Relaxed structures: amorphous Co43Fe27B22Ta8

A learned potential made each cell by melting and quenching, and DFT then relaxed it at 0 K.

A cell of the glass, with its volume free (B22Co42Fe27Ta8), relaxed in r2SCAN:
99
Lattice="10.1071 0 0 0 10.1071 0 0 0 10.1071" pbc="T T T"
Fe 5.549 2.312 0.051
Co 1.604 0.541 0.283
Fe 8.693 4.87 0.358
Co 4.671 6.702 0.382
Co 3.2 8.488 0.513
B 5.932 8.466 0.548
Fe 1.701 4.156 0.609
Co 6.362 4.743 0.696
B 0.719 6.058 0.734
Fe 7.084 0.442 0.777
Co 0.885 8.234 0.844
Co 9.345 0.99 0.945
Co 4.829 10.071 1.105
B 9.397 3.042 1.329
Co 3.474 2.023 1.412
Co 9.076 6.814 1.445
Fe 6.862 6.884 1.557
Fe 2.614 6.43 1.734
Fe 7.332 2.844 1.808
B 5.1 3.471 1.78
B 0.659 9.921 1.929
B 5.555 1.697 1.966
Co 1.129 2.257 2.009
Fe 8.927 9.002 2.266
Fe 2.664 9.987 2.334
Fe 0.123 4.796 2.479
Fe 4.983 5.586 2.534
B 0.678 6.792 2.482
Co 4.463 7.968 2.633
Co 6.612 8.9 2.62
Ta 2.988 4.12 2.861
Co 7.706 0.881 3.057
Fe 4.951 0.371 3.385
Co 9.272 2.876 3.374
Ta 7.464 4.898 3.367
Co 0.057 0.702 3.538
Co 1.175 8.403 3.468
Fe 5.263 2.857 3.734
Co 9.005 6.953 3.782
B 7.348 2.657 3.976
B 1.005 3.533 4.01
Co 3.05 6.563 4.121
Co 6.447 7.053 4.163
Ta 2.58 1.603 4.352
Fe 0.939 5.856 4.541
Co 3.292 9.117 4.519
B 6.57 1.038 4.772
B 4.619 7.417 4.876
Ta 8.185 9.127 4.924
Fe 4.924 5.159 4.997
B 0.082 7.993 5.125
Co 8.494 1.552 5.2
Fe 2.537 4.203 5.328
Co 9.289 4.359 5.33
Co 5.723 9.061 5.338
Co 4.757 1.12 5.614
Co 0.528 2.343 5.593
Co 0.657 9.969 5.556
B 4.343 3.138 5.691
Ta 6.729 3.384 6.043
Fe 7.458 5.921 6.043
Co 1.796 7.993 6.026
B 4.013 8.295 6.335
Fe 9.698 6.534 6.493
B 9.195 0.594 6.729
Co 5.427 6.784 6.718
Co 2.761 2.323 6.767
Fe 3.026 6.276 6.752
Co 2.992 10.01 6.797
Fe 6.986 0.635 6.862
Co 7.229 8.379 7.25
B 5.015 9.634 7.175
Co 8.97 2.592 7.365
Ta 1.157 4.255 7.422
Co 4.121 4.366 7.419
Fe 9.709 8.714 7.437
B 1.235 6.922 7.636
Ta 4.959 2.016 7.848
Ta 1.002 1.066 7.958
Co 8.722 4.83 8.023
B 8.301 6.903 8.053
Co 4.154 8.087 8.376
Fe 6.323 4.643 8.452
B 4.496 6.059 8.498
Co 1.737 8.661 8.621
Co 8.59 0.412 8.705
B 6.838 1.262 8.899
Co 5.995 9.588 8.96
Co 9.995 6.85 9.085
Co 6.458 6.959 9.058
Fe 3.592 0.283 9.163
Co 2.783 2.59 9.206
Fe 2.413 6.241 9.297
B 0.403 4.978 9.418
Fe 7.908 2.812 9.549
B 0.078 9.497 9.522
Co 0.192 2.812 9.584
Fe 8.236 8.415 9.889
Fe 4.116 4.398 10.09

A cell of the glass, with its volume free (B22Co44Fe27Ta8), relaxed in r2SCAN:
101
Lattice="10.1867 0 0 0 10.1867 0 0 0 10.1867" pbc="T T T"
B 5.717 2.545 0.212
Fe 2.965 9.429 0.199
Fe 9.686 1.982 0.544
Co 5.357 9.473 0.511
B 2.312 7.426 0.642
Fe 2.919 5.428 0.759
Co 4.436 7.296 0.761
Co 0.585 6.098 0.882
Co 3.825 1.487 0.982
Co 1.495 3.482 0.96
Fe 8.004 5.992 1.087
Fe 8.476 0.026 1.154
Co 5.38 4.937 1.41
Fe 0.747 8.66 1.415
Co 1.292 0.732 1.485
Fe 6.262 0.998 1.744
Ta 7.423 3.349 1.706
B 5.125 2.906 1.797
B 9.031 7.806 1.768
Co 7.01 8.515 2.032
Co 9.669 4.293 2.198
B 0.439 2.477 2.342
Co 3.416 3.671 2.373
B 4.831 8.64 2.363
Co 2.824 7.421 2.546
B 3.852 5.635 2.593
Co 3.456 10.021 2.554
B 6.831 5.274 2.887
Co 1.734 5.116 2.973
Fe 5.489 6.835 2.974
Co 8.915 1.709 3.07
B 7.551 0.074 3.199
Co 0.319 7.034 3.242
Co 9.246 9.236 3.213
Fe 2.147 1.795 3.311
Fe 8.203 6.686 3.327
Co 4.486 1.849 3.47
Co 1.561 9.335 3.74
Co 5.379 4.085 3.8
B 9.794 5.191 3.971
Fe 5.603 10.038 3.953
Fe 6.833 1.997 4.188
Co 0.496 3.252 4.217
Co 7.989 4.173 4.25
B 1.954 7.423 4.398
Fe 3.996 8.392 4.391
Fe 3.524 5.921 4.63
Co 0.282 0.892 4.842
Fe 7.167 8.405 4.782
Co 2.965 3.489 4.851
Co 8.16 0.337 5.145
Co 1.11 5.683 5.222
Ta 6.344 6.111 5.218
Ta 3.154 0.524 5.44
B 6.467 3.605 5.543
Ta 9.893 8.533 5.488
B 9.611 4.351 5.551
Co 8.942 6.231 5.558
Co 5.097 2.083 5.844
Co 8.976 2.465 6.016
Co 2.095 8.275 6.211
Co 4.775 4.532 6.267
Co 5.515 9.887 6.383
Fe 4.298 7.437 6.483
Co 1.177 2.988 6.565
B 7.51 9.3 6.666
Fe 2.557 5.19 6.842
Fe 7.607 4.613 6.872
B 6.236 8.063 6.941
Co 1.132 0.652 6.98
Co 7.139 1.422 7.149
Fe 0.608 6.758 7.339
Fe 3.359 2.819 7.373
Fe 8.055 7.349 7.358
Co 9.142 9.963 7.468
Fe 9.839 4.536 7.585
B 0.697 8.936 7.714
Fe 5.832 3.231 7.939
Fe 5.844 6.064 7.875
Co 2.862 9.68 7.979
B 8.043 3.185 8.245
Co 9.695 2.05 8.324
B 4.09 4.69 8.265
Co 4.906 8.544 8.567
Ta 3.189 6.824 8.667
Co 7.025 9.642 8.692
Ta 4.888 0.949 8.776
Fe 1.651 4.481 8.951
B 8.14 5.917 8.977
B 9.962 6.047 9.151
B 8.762 0.443 9.299
Ta 2.021 1.803 9.298
Co 1.123 7.789 9.334
Co 0.497 10.094 9.424
Co 7.404 1.881 9.604
Co 6.784 4.491 9.619
Ta 8.936 8.118 9.64
B 4.85 5.505 9.726
Co 4.037 3.52 9.883
Fe 9.294 4.171 9.898
Fe 6.475 7.193 9.856

A cell of the glass, with its volume free (B22Co42Fe27Ta8), relaxed in r2SCAN:
99
Lattice="10.1303 0 0 0 10.1303 0 0 0 10.1303" pbc="T T T"
Co 0.876 9.844 0.008
Ta 0.479 2.37 0.106
Co 8.589 0.631 0.318
Co 3.005 1.228 0.308
Fe 7.747 4.002 0.369
B 3.07 5.594 0.464
B 4.765 2.032 0.598
Ta 9.217 6.437 0.662
Ta 7.106 8.673 0.727
Fe 3.062 3.48 1.005
B 9.849 4.277 1.091
Co 6.624 5.848 1.366
Fe 4.517 9.523 1.498
Co 2.925 7.664 1.646
Co 6.285 0.886 1.684
Fe 10.01 8.623 1.776
B 1.983 1.859 2.012
Co 0.159 0.862 2.054
Co 8.398 2.46 2.08
Fe 5.907 3.357 2.063
Ta 1.463 5.594 2.091
Co 2.185 9.851 2.11
Co 4.272 5.38 2.173
Fe 3.965 1.446 2.706
Co 0.729 3.295 2.675
Fe 8.571 4.846 2.65
Co 7.871 7.493 2.809
Co 8.135 10.017 2.761
Ta 5.36 7.534 2.979
B 7.09 1.564 3.418
B 3.628 9.47 3.448
B 3.121 6.662 3.462
Co 9.846 6.711 3.497
Fe 3.035 3.567 3.603
Co 1.648 7.988 3.694
B 0.815 9.88 3.698
B 5.131 4.088 3.848
Fe 5.709 9.998 3.784
B 9.382 3.443 3.902
Fe 6.624 5.483 3.947
Co 1.843 1.362 4.04
Fe 9.432 1.483 4.11
B 7.321 8.786 4.266
Fe 9.429 8.868 4.46
Fe 5.358 2.154 4.596
Fe 7.503 3.289 4.555
Co 1.67 5.472 4.638
Co 4.09 5.54 4.681
Co 3.961 8.126 4.89
Fe 9.445 5.113 5.077
Co 7.588 0.635 5.237
B 3.271 2.179 5.209
Co 3.897 0.327 5.336
Co 8.047 7.082 5.252
Co 0.744 3.113 5.423
Co 1.849 9.306 5.571
Co 5.701 6.656 5.88
Co 0.451 7.269 5.907
Co 10.099 0.496 6.013
Fe 5.52 4.047 5.997
Co 6.215 8.856 5.987
B 5.723 0.682 6.093
B 6.607 2.218 6.345
Co 2.984 3.792 6.3
Fe 2.757 6.977 6.407
Co 7.635 5.044 6.633
B 4.088 5.431 6.681
Fe 2.045 1.342 6.755
Co 8.662 2.523 6.801
B 9.491 4.329 6.893
Co 8.701 8.808 6.869
Co 1.141 4.972 7.069
B 7.388 7.007 7.17
Fe 4.023 9.101 7.349
Ta 4.528 1.781 7.769
Co 9.404 6.544 7.823
Co 1.268 8.931 7.824
Ta 7.268 0.587 7.935
B 4.459 4.093 7.885
Co 5.569 5.825 7.951
B 1.36 6.713 7.986
Fe 9.924 0.764 8.249
Fe 6.706 3.528 8.154
Fe 6.373 8.339 8.322
B 2.842 7.625 8.401
Fe 3.144 5.594 8.535
Fe 2.523 3.117 8.654
B 1.998 0.89 8.754
Co 9.227 4.229 8.796
B 8.497 2.312 8.973
Fe 7.341 6.213 9.207
Fe 9.142 8.601 9.193
Co 5.284 10.104 9.545
Fe 1.136 4.99 9.608
Co 3.056 9.179 9.638
Co 1.431 7.334 9.912
Co 6.591 2.057 9.953
Co 5.02 4.221 9.98
Ta 4.712 7.141 10.009

A cell of the glass, with its volume free (B22Co44Fe27Ta8), relaxed in r2SCAN:
101
Lattice="10.1771 0 0 0 10.1771 0 0 0 10.1771" pbc="T T T"
Fe 4.182 6.851 0.144
Co 0.911 0.22 0.199
B 2.183 6.008 0.208
Co 8.068 6.337 0.174
Ta 9.861 2.569 0.288
B 3.012 0.863 0.36
Ta 6.797 0.585 0.497
B 7.825 4.238 0.489
B 3.534 2.643 0.77
Co 5.689 3.208 0.848
B 5.536 8.296 0.921
B 5.024 5.002 1.045
B 0.507 8.663 1.109
Fe 1.848 4.067 1.424
Co 9.835 5.03 1.351
Co 6.178 6.496 1.643
Co 1.329 6.945 1.681
Co 4.516 1.282 1.797
Co 1.875 1.802 1.8
Fe 9.093 7.547 1.873
Co 7.974 2.641 2.013
Co 3.409 5.62 1.99
B 5.168 9.623 1.976
Ta 9.422 0.183 2.2
Fe 7.04 8.698 2.165
Ta 2.509 9.609 2.314
Co 4.174 7.832 2.447
Co 7.771 4.907 2.459
B 5.97 2.606 2.655
Fe 0.119 2.889 2.957
Co 5.387 4.523 3.039
Fe 6.828 0.779 3.179
B 7.563 6.954 3.162
B 2.356 7.119 3.326
Co 1.461 5.154 3.517
Fe 0.589 8.402 3.504
Co 2.615 2.966 3.771
Fe 9.55 6.266 3.803
Co 1.011 0.851 3.9
Co 4.64 1.889 4.01
Co 5.081 9.699 4.083
Co 3.702 5.871 4.217
Fe 5.71 7.299 4.263
Co 8.039 8.921 4.271
Co 8.768 1.413 4.531
Co 8.929 3.922 4.489
Co 6.785 2.981 4.562
Fe 7.176 5.53 4.585
B 9.815 9.859 4.719
Fe 3.313 8.348 4.833
B 1.369 9.36 5.146
Fe 2.924 0.671 5.214
B 0.471 4.839 5.241
Co 0.826 2.761 5.399
Co 5.131 4.52 5.367
Fe 1.547 6.7 5.42
Fe 6.352 0.928 5.767
Co 2.652 4.346 5.793
B 7.899 7.536 5.803
Fe 9.96 8.199 5.941
Co 9.046 5.929 6.123
Co 4.528 2.429 6.167
B 7.826 4.23 6.244
Fe 6.045 8.51 6.279
B 9.598 3.957 6.421
Co 4.035 6.564 6.401
Co 0.547 0.598 6.481
Co 8.455 2.304 6.725
Ta 8.323 9.836 6.71
Fe 4.422 0.085 6.994
Ta 6.458 6.029 7.037
Fe 2.134 8.493 6.99
Co 2.541 2.112 7.168
Co 0.837 5.149 7.19
Co 6.388 3.333 7.317
B 0.283 7.034 7.521
Co 4.216 4.31 7.623
Co 0.318 2.818 7.895
Co 8.39 7.553 7.941
B 7.007 1.414 7.967
B 2.219 3.974 8.031
Co 4.321 8.179 8.064
Fe 2.535 6.253 8.304
Co 0.257 9.045 8.354
Co 6.437 9.711 8.401
Fe 2.62 0.127 8.497
B 0.765 0.997 8.545
Ta 8.739 4.782 8.487
B 4.64 6.129 8.478
Fe 8.925 0.873 8.817
Ta 4.792 1.95 8.963
Fe 6.308 7.527 9.312
Co 7.435 2.745 9.429
Co 6.077 4.977 9.441
Fe 2.081 2.407 9.524
Co 0.994 4.596 9.497
Fe 0.138 6.819 9.671
Fe 3.564 4.428 9.846
Fe 2.214 8.22 9.823
Fe 8.693 8.891 10.026
Co 4.334 9.538 10.116
